Relaxed surfaces of DySn4Li3Pd8 (P4/mmm)

Miller indices refer to the conventional cell with roughly a = 4.5 Å, c = 12.9 Å. A slab's termination, or an adsorbate's site, needn't be the most stable one. Unless it was free, the lattice is the bulk crystal's, which may come from another functional.

A (100) slab (3 Dy, 9 Li, 24 Pd and 12 Sn atoms), relaxed in r2SCAN with the first 16 atoms held:
48
Lattice="4.5588 0 0 0 12.7332 0 0 0 26.737" pbc="T T F"
Dy 0 0 12.229
Pd 2.279 1.786 12.229
Sn 0 3.369 12.229
Pd 2.279 4.853 12.229
Li 0 6.367 12.229
Pd 2.279 7.88 12.229
Sn 0 9.364 12.229
Pd 2.279 10.947 12.229
Sn 2.279 0 14.508
Pd 0 1.786 14.508
Li 2.279 3.249 14.508
Pd 0 4.853 14.508
Sn 2.279 6.367 14.508
Pd 0 7.88 14.508
Li 2.279 9.484 14.508
Pd 0 10.947 14.508
Dy 0 0 7.476
Li 0 6.367 7.542
Sn 0 3.321 7.584
Sn 0 9.412 7.584
Pd 2.279 1.817 7.904
Pd 2.279 10.916 7.904
Pd 2.279 4.684 7.957
Pd 2.279 8.049 7.957
Sn 2.279 0 9.925
Pd 0 1.695 9.882
Pd 0 4.815 9.896
Pd 0 7.918 9.896
Pd 0 11.038 9.882
Sn 2.279 6.367 9.993
Li 2.279 3.23 10.084
Li 2.279 9.503 10.084
Li 0 6.367 16.686
Dy 0 0 16.759
Sn 0 3.323 16.811
Pd 2.279 4.842 16.796
Pd 2.279 7.891 16.796
Sn 0 9.411 16.811
Pd 2.279 1.762 16.863
Pd 2.279 10.971 16.863
Pd 0 4.965 18.828
Pd 0 7.769 18.828
Pd 0 1.544 18.946
Pd 0 11.19 18.946
Li 2.279 3.268 19.146
Sn 2.279 6.367 19.111
Li 2.279 9.465 19.146
Sn 2.279 0 19.157

A (114) slab (5 Dy, 15 Li, 40 Pd and 20 Sn atoms), relaxed in r2SCAN:
80
Lattice="6.4471 0 0 0 18.1217 0 0 0 24.6771" pbc="T T F"
Sn 0 6.552 7.614
Dy 3.224 11.35 7.563
Li 3.224 6.566 7.719
Pd 1.494 8.924 7.719
Pd 4.954 8.924 7.719
Sn 0 11.255 7.701
Li 3.224 2.114 7.794
Li 3.224 15.739 7.788
Sn 0 15.79 7.822
Sn 0 2.11 7.932
Pd 1.41 4.338 8.142
Pd 5.037 4.338 8.142
Pd 1.414 13.508 8.152
Pd 5.033 13.508 8.152
Pd 1.438 18 8.164
Pd 5.01 18 8.164
Sn 3.224 8.907 9.842
Sn 3.224 4.287 10.039
Pd 1.594 6.587 9.956
Pd 4.853 6.587 9.956
Dy 0 8.949 10.034
Pd 1.69 11.282 10.038
Pd 4.757 11.282 10.038
Pd 1.636 2.067 10.149
Pd 4.812 2.067 10.149
Sn 3.224 13.585 10.133
Pd 1.569 15.724 10.094
Pd 4.879 15.724 10.094
Sn 3.224 17.93 10.097
Li 0 17.971 10.249
Li 0 13.436 10.29
Li 0 4.356 10.357
Sn 0 1.977 12.33
Sn 0 6.653 12.339
Dy 3.224 6.653 12.339
Pd 1.77 9.187 12.271
Pd 4.677 9.187 12.271
Sn 0 11.33 12.347
Li 3.224 11.356 12.279
Sn 0 15.714 12.339
Li 3.224 15.714 12.339
Pd 1.653 17.894 12.3
Pd 4.794 17.894 12.3
Li 3.224 1.951 12.398
Pd 1.77 4.119 12.406
Pd 4.677 4.119 12.406
Pd 1.653 13.534 12.378
Pd 4.794 13.534 12.378
Li 0 8.951 14.32
Li 0 13.458 14.428
Li 0 17.992 14.388
Pd 1.636 11.24 14.528
Pd 4.812 11.24 14.528
Sn 3.224 17.843 14.544
Pd 1.69 2.025 14.639
Pd 4.757 2.025 14.639
Dy 0 4.358 14.643
Sn 3.224 9.02 14.638
Sn 3.224 13.498 14.58
Pd 1.569 15.704 14.583
Pd 4.879 15.704 14.583
Pd 1.594 6.72 14.721
Pd 4.853 6.72 14.721
Sn 3.224 4.399 14.835
Pd 1.41 8.968 16.535
Pd 5.037 8.968 16.535
Pd 1.438 13.429 16.513
Pd 5.01 13.429 16.513
Pd 1.414 17.92 16.525
Pd 5.033 17.92 16.525
Sn 0 11.196 16.745
Li 3.224 11.192 16.883
Sn 0 15.638 16.855
Li 3.224 15.689 16.889
Sn 0 2.052 16.976
Pd 1.494 4.382 16.958
Pd 4.954 4.382 16.958
Li 3.224 6.741 16.959
Dy 3.224 1.956 17.114
Sn 0 6.754 17.063

A (201) slab (5 Dy, 15 Li, 40 Pd and 20 Sn atoms), relaxed in r2SCAN with the first 30 atoms held:
80
Lattice="4.5588 0 0 0 25.8712 0 0 0 26.5587" pbc="T T F"
Dy 0 11.731 11.302
Sn 2.279 24.666 11.302
Pd 0 0.553 11.617
Pd 2.279 13.489 11.617
Li 2.279 1.993 11.875
Sn 0 15.047 11.896
Pd 0 3.572 12.157
Pd 2.279 16.508 12.157
Sn 2.279 5.062 12.424
Li 0 17.998 12.424
Pd 0 6.552 12.691
Pd 2.279 19.487 12.691
Li 2.279 8.131 12.974
Sn 0 20.948 12.952
Pd 0 9.571 13.231
Pd 2.279 22.506 13.231
Sn 2.279 11.329 13.546
Dy 0 24.265 13.546
Pd 2.279 0.152 13.861
Pd 0 13.087 13.861
Sn 0 1.71 14.14
Li 2.279 14.527 14.119
Pd 2.279 3.171 14.401
Pd 0 16.106 14.401
Li 0 4.66 14.668
Sn 2.279 17.596 14.668
Pd 2.279 6.15 14.935
Pd 0 19.085 14.935
Sn 0 7.611 15.196
Li 2.279 20.665 15.217
Pd 0 4.544 8.017
Sn 2.279 5.913 7.966
Li 0 18.837 8.024
Li 2.279 8.964 8.346
Pd 0 7.297 8.431
Sn 0 21.867 8.39
Pd 2.279 20.496 8.569
Pd 0 10.591 8.885
Dy 0 25.101 8.893
Sn 2.279 12.19 8.99
Pd 2.279 23.29 8.982
Pd 0 13.679 9.465
Pd 2.279 0.912 9.617
Sn 0 2.461 9.601
Li 2.279 15.341 9.576
Pd 2.279 3.924 9.874
Pd 0 16.963 10.101
Sn 2.279 18.38 10.15
Li 0 5.463 10.309
Pd 0 19.935 10.382
Pd 2.279 6.98 10.493
Sn 0 8.477 10.725
Pd 2.279 10.009 10.833
Li 2.279 21.473 10.892
Pd 0 23.001 10.953
Pd 2.279 9.118 15.563
Pd 0 22.163 15.571
Dy 0 10.924 15.74
Sn 2.279 23.807 15.814
Pd 2.279 12.667 16.12
Pd 0 25.49 16.105
Li 2.279 1.166 16.2
Pd 2.279 15.65 16.431
Sn 0 14.247 16.535
Pd 0 2.745 16.703
Sn 2.279 4.249 16.932
Pd 0 5.68 16.958
Pd 2.279 18.833 16.998
Li 0 17.17 17.077
Sn 0 20.145 17.513
Pd 2.279 21.684 17.539
Li 2.279 7.277 17.553
Pd 0 8.974 17.601
Sn 2.279 10.457 18.077
Pd 2.279 25.217 18.104
Pd 0 11.983 18.159
Dy 0 23.388 18.233
Pd 2.279 2.134 18.495
Li 2.279 13.718 18.483
Sn 0 0.805 18.627

A (101) slab (6 Dy, 18 Li, 48 Pd and 24 Sn atoms), relaxed in r2SCAN with the first 36 atoms held:
96
Lattice="9.1176 0 0 0 13.5247 0 0 0 28.2161" pbc="T T F"
Li 0 4.457 11.962
Li 4.559 4.457 11.962
Sn 2.279 11.22 11.962
Sn 6.838 11.22 11.962
Pd 2.279 5.882 12.472
Pd 6.838 5.882 12.472
Pd 0 12.901 12.564
Pd 4.559 12.901 12.564
Sn 0 7.28 12.972
Sn 4.559 7.28 12.972
Li 2.279 0.754 13.057
Li 6.838 0.754 13.057
Pd 2.279 8.77 13.506
Pd 6.838 8.77 13.506
Pd 0 2.264 13.598
Pd 4.559 2.264 13.598
Sn 2.279 3.689 14.108
Sn 6.838 3.689 14.108
Dy 0 10.451 14.108
Dy 4.559 10.451 14.108
Pd 0 5.114 14.618
Pd 4.559 5.114 14.618
Pd 2.279 12.133 14.71
Pd 6.838 12.133 14.71
Sn 0 0.099 15.244
Sn 4.559 0.099 15.244
Li 2.279 6.624 15.159
Li 6.838 6.624 15.159
Pd 2.279 1.496 15.744
Pd 6.838 1.496 15.744
Pd 0 8.001 15.652
Pd 4.559 8.001 15.652
Li 0 2.921 16.254
Li 4.559 2.921 16.254
Sn 2.279 9.683 16.254
Sn 6.838 9.683 16.254
Li 0.009 5.98 7.759
Sn 2.278 13.045 7.77
Pd 0.176 1.04 8.431
Pd 4.389 1.022 8.439
Pd 6.851 7.517 8.561
Pd 2.254 7.58 8.599
Li 6.847 2.276 8.732
Li 2.278 2.479 8.678
Sn 0.014 8.924 8.656
Sn 4.531 8.879 8.677
Pd 2.283 10.52 9.256
Pd 4.562 3.785 9.53
Pd 9.108 3.803 9.513
Pd 6.825 10.095 9.513
Dy 4.731 12.043 9.56
Dy 8.94 12.054 9.559
Sn 2.286 5.233 9.8
Sn 6.826 5.216 9.789
Pd 0 6.686 10.29
Pd 4.55 6.67 10.273
Pd 2.277 13.498 10.534
Pd 6.835 0.15 10.652
Sn 0.031 1.585 10.981
Sn 4.525 1.587 10.984
Li 6.84 8.074 11.047
Li 2.274 8.224 10.991
Pd 2.276 3.036 11.438
Pd 6.839 3.032 11.43
Pd 0.024 9.61 11.364
Pd 4.533 9.602 11.371
Pd 2.28 4.346 16.786
Pd 6.835 4.342 16.778
Pd 9.092 11.301 16.845
Pd 4.583 11.293 16.852
Sn 4.59 5.793 17.235
Sn 9.084 5.791 17.232
Li 6.832 12.678 17.225
Li 2.281 12.829 17.169
Pd 2.276 7.228 17.564
Pd 6.836 7.405 17.682
Pd 4.559 0.692 17.926
Pd 9.109 0.708 17.943
Sn 6.844 2.145 18.416
Sn 2.267 2.162 18.427
Pd 0.003 3.593 18.686
Pd 4.55 3.575 18.703
Dy 4.381 8.849 18.657
Dy 0.173 8.859 18.656
Pd 2.267 10.808 18.703
Pd 6.842 10.382 18.96
Li 6.836 4.899 19.538
Li 2.288 5.102 19.484
Sn 9.09 12.024 19.539
Sn 4.573 11.979 19.56
Pd 6.813 13.323 19.617
Pd 2.292 13.385 19.655
Pd 4.735 6.338 19.785
Pd 8.948 6.356 19.777
Sn 6.837 7.857 20.446
Li 4.568 1.398 20.457

A (100) slab (2 Dy, 6 Li, 16 Pd and 8 Sn atoms), relaxed in RPBE with the first 16 atoms held:
32
Lattice="4.6514 0 0 0 12.9455 0 0 0 22.3171" pbc="T T F"
Dy 0 0 9.996
Pd 2.326 1.817 9.996
Sn 0 3.424 9.996
Pd 2.326 4.936 9.996
Li 0 6.473 9.996
Pd 2.326 8.01 9.996
Sn 0 9.521 9.996
Pd 2.326 11.129 9.996
Sn 2.326 0 12.321
Pd 0 1.817 12.321
Li 2.326 3.307 12.321
Pd 0 4.936 12.321
Sn 2.326 6.473 12.321
Pd 0 8.01 12.321
Li 2.326 9.639 12.321
Pd 0 11.129 12.321
Sn 2.326 0 7.614
Sn 2.326 6.473 7.608
Li 2.326 3.315 7.686
Li 2.326 9.631 7.686
Pd 0 1.594 7.786
Pd 0 11.352 7.786
Pd 0 5.024 7.864
Pd 0 7.921 7.864
Pd 2.326 1.825 14.422
Pd 2.326 4.794 14.431
Pd 2.326 8.152 14.431
Pd 2.326 11.12 14.422
Sn 0 3.387 14.709
Li 0 6.473 14.703
Sn 0 9.558 14.709
Dy 0 0 14.753

A (100) slab (2 Dy, 6 Li, 16 Pd and 8 Sn atoms), relaxed in RPBE with the first 16 atoms held:
32
Lattice="4.6514 0 0 0 12.9455 0 0 0 22.3171" pbc="T T F"
Sn 2.326 0 6.364
Li 2.326 3.315 6.436
Sn 2.326 6.473 6.358
Li 2.326 9.631 6.436
Pd 0 1.594 6.536
Pd 0 11.352 6.536
Pd 0 5.024 6.614
Pd 0 7.921 6.614
Dy 0 0 8.746
Pd 2.326 1.817 8.746
Sn 0 3.424 8.746
Pd 2.326 4.936 8.746
Li 0 6.473 8.746
Pd 2.326 8.01 8.746
Sn 0 9.521 8.746
Pd 2.326 11.129 8.746
Li 2.326 3.29 10.952
Sn 2.326 6.473 11.034
Li 2.326 9.656 10.952
Sn 2.326 0 11.108
Pd 0 4.889 11.124
Pd 0 8.056 11.124
Pd 0 1.736 11.151
Pd 0 11.21 11.151
Pd 2.326 4.774 13.128
Pd 2.326 8.171 13.128
Pd 2.326 1.848 13.177
Pd 2.326 11.098 13.177
Li 0 6.473 13.44
Sn 0 3.382 13.494
Sn 0 9.563 13.494
Dy 0 0 13.559

A (100) slab (2 Dy, 6 Li, 16 Pd and 8 Sn atoms), relaxed in RPBE with the first 16 atoms held:
32
Lattice="4.6514 0 0 0 12.9455 0 0 0 22.3171" pbc="T T F"
Dy 0 0 6.314
Sn 0 3.387 6.358
Li 0 6.473 6.364
Sn 0 9.558 6.358
Pd 2.326 1.825 6.645
Pd 2.326 4.794 6.636
Pd 2.326 8.152 6.636
Pd 2.326 11.12 6.645
Sn 2.326 0 8.746
Pd 0 1.817 8.746
Li 2.326 3.307 8.746
Pd 0 4.936 8.746
Sn 2.326 6.473 8.746
Pd 0 8.01 8.746
Li 2.326 9.639 8.746
Pd 0 11.129 8.746
Li 0 6.473 10.976
Dy 0 0 11.053
Pd 2.326 1.79 11.131
Sn 0 3.382 11.091
Pd 2.326 4.925 11.06
Pd 2.326 8.02 11.06
Sn 0 9.564 11.091
Pd 2.326 11.155 11.131
Pd 0 5.039 13.165
Pd 0 7.906 13.165
Pd 0 1.57 13.294
Pd 0 11.375 13.294
Li 2.326 3.329 13.395
Sn 2.326 6.473 13.436
Li 2.326 9.616 13.395
Sn 2.326 0 13.479

A (100) slab with O added as an adsorbate (4 Dy, 12 Li, 1 O, 32 Pd and 16 Sn atoms), relaxed in RPBE with the first 32 atoms held:
65
Lattice="9.3028 0 0 0 12.9455 0 0 0 22.3171" pbc="T T F"
Sn 2.326 0 6.364
Sn 6.977 0 6.364
Li 2.326 3.315 6.436
Li 6.977 3.315 6.436
Sn 2.326 6.473 6.358
Sn 6.977 6.473 6.358
Li 2.326 9.631 6.436
Li 6.977 9.631 6.436
Pd 0 1.594 6.536
Pd 4.651 1.594 6.536
Pd 0 11.352 6.536
Pd 4.651 11.352 6.536
Pd 0 5.024 6.614
Pd 4.651 5.024 6.614
Pd 0 7.921 6.614
Pd 4.651 7.921 6.614
Dy 0 0 8.746
Dy 4.651 0 8.746
Pd 2.326 1.817 8.746
Pd 6.977 1.817 8.746
Sn 0 3.424 8.746
Sn 4.651 3.424 8.746
Pd 2.326 4.936 8.746
Pd 6.977 4.936 8.746
Li 0 6.473 8.746
Li 4.651 6.473 8.746
Pd 2.326 8.01 8.746
Pd 6.977 8.01 8.746
Sn 0 9.521 8.746
Sn 4.651 9.521 8.746
Pd 2.326 11.129 8.746
Pd 6.977 11.129 8.746
Li 2.326 3.362 10.887
Li 2.326 9.583 10.887
Li 6.977 3.252 10.998
Sn 2.326 6.473 10.995
Sn 6.977 6.473 11.008
Li 6.977 9.694 10.998
Sn 2.326 0 11.114
Pd 4.664 4.902 11.095
Pd 9.29 4.902 11.095
Pd 4.664 8.044 11.095
Pd 9.29 8.044 11.095
Pd 4.655 1.642 11.249
Pd 9.299 1.642 11.249
Pd 4.655 11.303 11.249
Pd 9.299 11.303 11.249
Sn 6.977 0 11.316
Pd 2.326 2.104 13.016
Pd 2.326 10.842 13.016
Pd 6.977 4.833 13.125
Pd 2.326 4.896 13.136
Pd 2.326 8.05 13.136
Pd 6.977 8.113 13.125
Pd 6.977 1.878 13.294
Pd 6.977 11.068 13.294
Sn 4.688 3.424 13.48
Sn 9.266 3.424 13.48
Li 4.657 6.473 13.471
Li 9.297 6.473 13.471
Sn 4.688 9.521 13.48
Sn 9.266 9.521 13.48
Dy 0.464 0 13.903
Dy 4.187 0 13.903
O 2.326 0 14.859

A (100) slab (4 Dy, 12 Li, 32 Pd and 16 Sn atoms), relaxed in RPBE with the first 32 atoms held:
64
Lattice="9.3028 0 0 0 12.9455 0 0 0 22.3171" pbc="T T F"
Sn 2.326 0 6.364
Sn 6.977 0 6.364
Li 2.326 3.315 6.436
Li 6.977 3.315 6.436
Sn 2.326 6.473 6.358
Sn 6.977 6.473 6.358
Li 2.326 9.631 6.436
Li 6.977 9.631 6.436
Pd 0 1.594 6.536
Pd 4.651 1.594 6.536
Pd 0 11.352 6.536
Pd 4.651 11.352 6.536
Pd 0 5.024 6.614
Pd 4.651 5.024 6.614
Pd 0 7.921 6.614
Pd 4.651 7.921 6.614
Dy 0 0 8.746
Dy 4.651 0 8.746
Pd 2.326 1.817 8.746
Pd 6.977 1.817 8.746
Sn 0 3.424 8.746
Sn 4.651 3.424 8.746
Pd 2.326 4.936 8.746
Pd 6.977 4.936 8.746
Li 0 6.473 8.746
Li 4.651 6.473 8.746
Pd 2.326 8.01 8.746
Pd 6.977 8.01 8.746
Sn 0 9.521 8.746
Sn 4.651 9.521 8.746
Pd 2.326 11.129 8.746
Pd 6.977 11.129 8.746
Li 2.326 3.276 10.96
Li 6.977 3.274 10.96
Sn 2.326 6.473 11.034
Sn 6.977 6.473 11.035
Li 2.326 9.669 10.96
Li 6.977 9.671 10.96
Sn 2.326 0 11.138
Sn 6.977 0 11.138
Pd 0 4.887 11.132
Pd 4.651 4.887 11.132
Pd 0 8.059 11.132
Pd 4.651 8.059 11.132
Pd 0.001 1.704 11.174
Pd 4.651 1.704 11.174
Pd 0.001 11.242 11.174
Pd 4.651 11.242 11.174
Pd 2.326 4.773 13.125
Pd 6.977 4.772 13.123
Pd 2.326 8.173 13.125
Pd 6.977 8.174 13.123
Pd 2.326 1.857 13.203
Pd 6.977 1.854 13.205
Pd 2.326 11.089 13.203
Pd 6.977 11.092 13.205
Li 0 6.473 13.441
Li 4.651 6.473 13.441
Sn -0.001 3.376 13.508
Sn 4.652 3.376 13.508
Sn -0.001 9.57 13.508
Sn 4.652 9.57 13.508
Dy 0.001 0 13.595
Dy 4.65 0 13.595

A (100) slab with CO added as an adsorbate (1 C, 4 Dy, 12 Li, 1 O, 32 Pd and 16 Sn atoms), relaxed in RPBE with the first 32 atoms held:
66
Lattice="9.3028 0 0 0 12.9455 0 0 0 22.3171" pbc="T T F"
Dy 0 0 6.314
Dy 4.651 0 6.314
Sn 0 3.387 6.358
Sn 4.651 3.387 6.358
Li 0 6.473 6.364
Li 4.651 6.473 6.364
Sn 0 9.558 6.358
Sn 4.651 9.558 6.358
Pd 2.326 1.825 6.645
Pd 6.977 1.825 6.645
Pd 2.326 4.794 6.636
Pd 6.977 4.794 6.636
Pd 2.326 8.152 6.636
Pd 6.977 8.152 6.636
Pd 2.326 11.12 6.645
Pd 6.977 11.12 6.645
Sn 2.326 0 8.746
Sn 6.977 0 8.746
Pd 0 1.817 8.746
Pd 4.651 1.817 8.746
Li 2.326 3.307 8.746
Li 6.977 3.307 8.746
Pd 0 4.936 8.746
Pd 4.651 4.936 8.746
Sn 2.326 6.473 8.746
Sn 6.977 6.473 8.746
Pd 0 8.01 8.746
Pd 4.651 8.01 8.746
Li 2.326 9.639 8.746
Li 6.977 9.639 8.746
Pd 0 11.129 8.746
Pd 4.651 11.129 8.746
Sn 4.658 3.415 11.035
Li 4.656 6.427 10.982
Li 0.006 6.474 10.971
Dy 0.041 0.015 11.056
Dy 4.609 0.028 11.074
Pd 6.947 1.799 11.131
Sn 9.301 3.367 11.088
Pd 2.338 4.92 11.075
Pd 6.975 4.908 11.067
Pd 2.336 8.014 11.079
Pd 6.977 8.008 11.073
Sn 9.292 9.572 11.101
Sn 4.668 9.564 11.15
Pd 2.336 11.111 11.215
Pd 6.969 11.192 11.151
Pd 2.359 1.904 11.363
Pd 4.663 7.749 13.132
Pd 0.01 5.033 13.155
Pd 0.011 7.901 13.165
Pd 0.009 1.553 13.316
Pd 9.295 11.398 13.285
Pd 4.668 11.46 13.314
Pd 4.659 1.885 13.438
Li 7.074 3.296 13.45
Sn 2.331 6.439 13.433
Sn 6.995 6.437 13.433
Li 2.353 9.598 13.44
Li 6.964 9.612 13.387
Sn 2.347 0.013 13.518
Sn 6.964 0.052 13.463
Pd 4.668 4.796 13.454
Li 2.242 3.356 13.599
C 4.708 3.342 14.934
O 4.723 3.354 16.111

A (100) slab with CO added as an adsorbate (1 C, 4 Dy, 12 Li, 1 O, 32 Pd and 16 Sn atoms), relaxed in RPBE with the first 32 atoms held:
66
Lattice="9.3028 0 0 0 12.9455 0 0 0 22.3171" pbc="T T F"
Sn 2.326 0 6.364
Sn 6.977 0 6.364
Li 2.326 3.315 6.436
Li 6.977 3.315 6.436
Sn 2.326 6.473 6.358
Sn 6.977 6.473 6.358
Li 2.326 9.631 6.436
Li 6.977 9.631 6.436
Pd 0 1.594 6.536
Pd 4.651 1.594 6.536
Pd 0 11.352 6.536
Pd 4.651 11.352 6.536
Pd 0 5.024 6.614
Pd 4.651 5.024 6.614
Pd 0 7.921 6.614
Pd 4.651 7.921 6.614
Dy 0 0 8.746
Dy 4.651 0 8.746
Pd 2.326 1.817 8.746
Pd 6.977 1.817 8.746
Sn 0 3.424 8.746
Sn 4.651 3.424 8.746
Pd 2.326 4.936 8.746
Pd 6.977 4.936 8.746
Li 0 6.473 8.746
Li 4.651 6.473 8.746
Pd 2.326 8.01 8.746
Pd 6.977 8.01 8.746
Sn 0 9.521 8.746
Sn 4.651 9.521 8.746
Pd 2.326 11.129 8.746
Pd 6.977 11.129 8.746
Li 2.326 3.321 10.987
Li 6.977 3.271 10.952
Sn 2.326 6.473 11.007
Sn 6.977 6.473 11.049
Li 2.326 9.624 10.987
Li 6.977 9.674 10.952
Sn 6.977 0 11.131
Pd 0.027 4.899 11.14
Pd 4.624 4.899 11.14
Pd 0.027 8.046 11.14
Pd 4.624 8.046 11.14
Sn 2.326 0 11.167
Pd 0.013 1.719 11.163
Pd 4.638 1.719 11.163
Pd 0.013 11.226 11.163
Pd 4.638 11.226 11.163
Pd 6.977 4.728 13.106
Pd 6.977 8.218 13.106
Pd 6.977 1.816 13.204
Pd 2.326 1.948 13.189
Pd 2.326 10.998 13.189
Pd 6.977 11.13 13.205
Pd 2.326 5.009 13.387
Pd 2.326 7.937 13.387
Sn 0.006 3.378 13.499
Sn 4.645 3.378 13.499
Li 4.766 6.473 13.472
Li 9.188 6.473 13.472
Sn 0.006 9.567 13.499
Sn 4.645 9.567 13.499
Dy 0.031 0 13.586
Dy 4.621 0 13.586
C 2.326 6.473 14.855
O 2.326 6.473 16.034

A (100) slab with CO added as an adsorbate (1 C, 4 Dy, 12 Li, 1 O, 32 Pd and 16 Sn atoms), relaxed in RPBE with the first 32 atoms held:
66
Lattice="9.3028 0 0 0 12.9455 0 0 0 22.3171" pbc="T T F"
Sn 2.326 0 6.364
Sn 6.977 0 6.364
Li 2.326 3.315 6.436
Li 6.977 3.315 6.436
Sn 2.326 6.473 6.358
Sn 6.977 6.473 6.358
Li 2.326 9.631 6.436
Li 6.977 9.631 6.436
Pd 0 1.594 6.536
Pd 4.651 1.594 6.536
Pd 0 11.352 6.536
Pd 4.651 11.352 6.536
Pd 0 5.024 6.614
Pd 4.651 5.024 6.614
Pd 0 7.921 6.614
Pd 4.651 7.921 6.614
Dy 0 0 8.746
Dy 4.651 0 8.746
Pd 2.326 1.817 8.746
Pd 6.977 1.817 8.746
Sn 0 3.424 8.746
Sn 4.651 3.424 8.746
Pd 2.326 4.936 8.746
Pd 6.977 4.936 8.746
Li 0 6.473 8.746
Li 4.651 6.473 8.746
Pd 2.326 8.01 8.746
Pd 6.977 8.01 8.746
Sn 0 9.521 8.746
Sn 4.651 9.521 8.746
Pd 2.326 11.129 8.746
Pd 6.977 11.129 8.746
Li 6.968 3.288 10.949
Li 6.968 9.658 10.949
Li 2.328 3.254 10.976
Sn 2.32 6.473 11.029
Sn 6.979 6.473 11.013
Li 2.328 9.692 10.976
Pd 0.004 4.882 11.119
Pd 4.647 4.898 11.107
Pd 4.647 8.048 11.107
Pd 0.004 8.064 11.119
Sn 2.326 0 11.162
Sn 6.973 0 11.168
Pd 0.003 1.692 11.182
Pd 4.635 1.665 11.215
Pd 0.003 11.254 11.182
Pd 4.635 11.28 11.215
Pd 2.32 4.772 13.114
Pd 6.98 4.82 13.12
Pd 6.98 8.126 13.12
Pd 2.32 8.174 13.114
Pd 6.963 1.914 13.191
Pd 6.963 11.031 13.191
Pd 2.311 1.852 13.296
Pd 2.311 11.093 13.296
Li 0.011 6.473 13.446
Li 4.638 6.473 13.444
Sn 4.655 3.409 13.475
Sn 9.29 3.391 13.502
Sn 4.655 9.536 13.475
Sn 9.29 9.554 13.502
Dy 4.746 0 13.72
Dy 9.256 0 13.665
C 2.179 0 14.662
O 3.149 0 15.444

A (100) slab with CO added as an adsorbate (1 C, 4 Dy, 12 Li, 1 O, 32 Pd and 16 Sn atoms), relaxed in RPBE with the first 32 atoms held:
66
Lattice="9.3028 0 0 0 12.9455 0 0 0 22.3171" pbc="T T F"
Dy 0 0 6.314
Dy 4.651 0 6.314
Sn 0 3.387 6.358
Sn 4.651 3.387 6.358
Li 0 6.473 6.364
Li 4.651 6.473 6.364
Sn 0 9.558 6.358
Sn 4.651 9.558 6.358
Pd 2.326 1.825 6.645
Pd 6.977 1.825 6.645
Pd 2.326 4.794 6.636
Pd 6.977 4.794 6.636
Pd 2.326 8.152 6.636
Pd 6.977 8.152 6.636
Pd 2.326 11.12 6.645
Pd 6.977 11.12 6.645
Sn 2.326 0 8.746
Sn 6.977 0 8.746
Pd 0 1.817 8.746
Pd 4.651 1.817 8.746
Li 2.326 3.307 8.746
Li 6.977 3.307 8.746
Pd 0 4.936 8.746
Pd 4.651 4.936 8.746
Sn 2.326 6.473 8.746
Sn 6.977 6.473 8.746
Pd 0 8.01 8.746
Pd 4.651 8.01 8.746
Li 2.326 9.639 8.746
Li 6.977 9.639 8.746
Pd 0 11.129 8.746
Pd 4.651 11.129 8.746
Li 4.65 6.484 10.972
Li 9.301 6.47 10.986
Dy 0.108 0.081 11.096
Dy 4.556 0.065 11.071
Pd 7.008 1.776 11.134
Sn 4.648 3.372 11.103
Sn 9.3 3.397 11.072
Pd 6.973 4.908 11.074
Pd 2.323 4.951 11.09
Pd 2.325 8.047 11.057
Pd 6.98 8.026 11.054
Sn 4.685 9.595 11.088
Sn 9.276 9.601 11.104
Pd 2.328 11.117 11.136
Pd 6.985 11.271 11.077
Pd 2.292 2.046 11.702
Pd 9.292 7.899 13.146
Pd -0.001 5.018 13.207
Pd 4.638 5.06 13.165
Pd 4.651 7.93 13.153
Pd 4.671 11.384 13.274
Pd 9.291 11.417 13.29
Sn 6.995 0.02 13.436
Pd 4.673 1.542 13.363
Li 6.957 3.326 13.428
Sn 2.317 6.512 13.424
Sn 6.973 6.482 13.425
Li 2.315 9.645 13.417
Li 6.985 9.656 13.351
Pd 9.289 1.814 13.613
Sn 2.323 12.899 13.57
Li 2.32 3.48 13.825
C 9.122 2.631 15.37
O 9.043 2.934 16.488

A (100) slab (4 Dy, 12 Li, 32 Pd and 16 Sn atoms), relaxed in RPBE with the first 32 atoms held:
64
Lattice="9.3028 0 0 0 12.9455 0 0 0 22.3171" pbc="T T F"
Dy 0 0 6.314
Dy 4.651 0 6.314
Sn 0 3.387 6.358
Sn 4.651 3.387 6.358
Li 0 6.473 6.364
Li 4.651 6.473 6.364
Sn 0 9.558 6.358
Sn 4.651 9.558 6.358
Pd 2.326 1.825 6.645
Pd 6.977 1.825 6.645
Pd 2.326 4.794 6.636
Pd 6.977 4.794 6.636
Pd 2.326 8.152 6.636
Pd 6.977 8.152 6.636
Pd 2.326 11.12 6.645
Pd 6.977 11.12 6.645
Sn 2.326 0 8.746
Sn 6.977 0 8.746
Pd 0 1.817 8.746
Pd 4.651 1.817 8.746
Li 2.326 3.307 8.746
Li 6.977 3.307 8.746
Pd 0 4.936 8.746
Pd 4.651 4.936 8.746
Sn 2.326 6.473 8.746
Sn 6.977 6.473 8.746
Pd 0 8.01 8.746
Pd 4.651 8.01 8.746
Li 2.326 9.639 8.746
Li 6.977 9.639 8.746
Pd 0 11.129 8.746
Pd 4.651 11.129 8.746
Li 0.004 6.473 10.98
Li 4.653 6.472 10.98
Dy 0.023 0.001 11.055
Dy 4.633 0.001 11.055
Pd 6.98 1.786 11.138
Sn 4.659 3.377 11.097
Sn 9.3 3.377 11.097
Pd 2.328 4.923 11.071
Pd 6.98 4.922 11.068
Pd 2.329 8.024 11.07
Pd 6.979 8.02 11.07
Sn 4.661 9.567 11.098
Sn 9.299 9.567 11.098
Pd 2.328 1.835 11.239
Pd 2.328 11.116 11.203
Pd 6.98 11.158 11.159
Pd 0.003 5.037 13.171
Pd 4.654 5.035 13.172
Pd 0.002 7.907 13.171
Pd 4.655 7.905 13.171
Pd 0.004 1.567 13.299
Pd 4.653 1.568 13.298
Pd 4.659 11.378 13.297
Pd 9.302 11.377 13.297
Li 6.981 3.319 13.401
Sn 2.329 6.474 13.434
Sn 6.98 6.47 13.439
Li 2.329 9.604 13.442
Li 6.98 9.619 13.411
Sn 6.98 0.006 13.481
Li 2.327 3.351 13.461
Sn 2.329 12.937 13.509
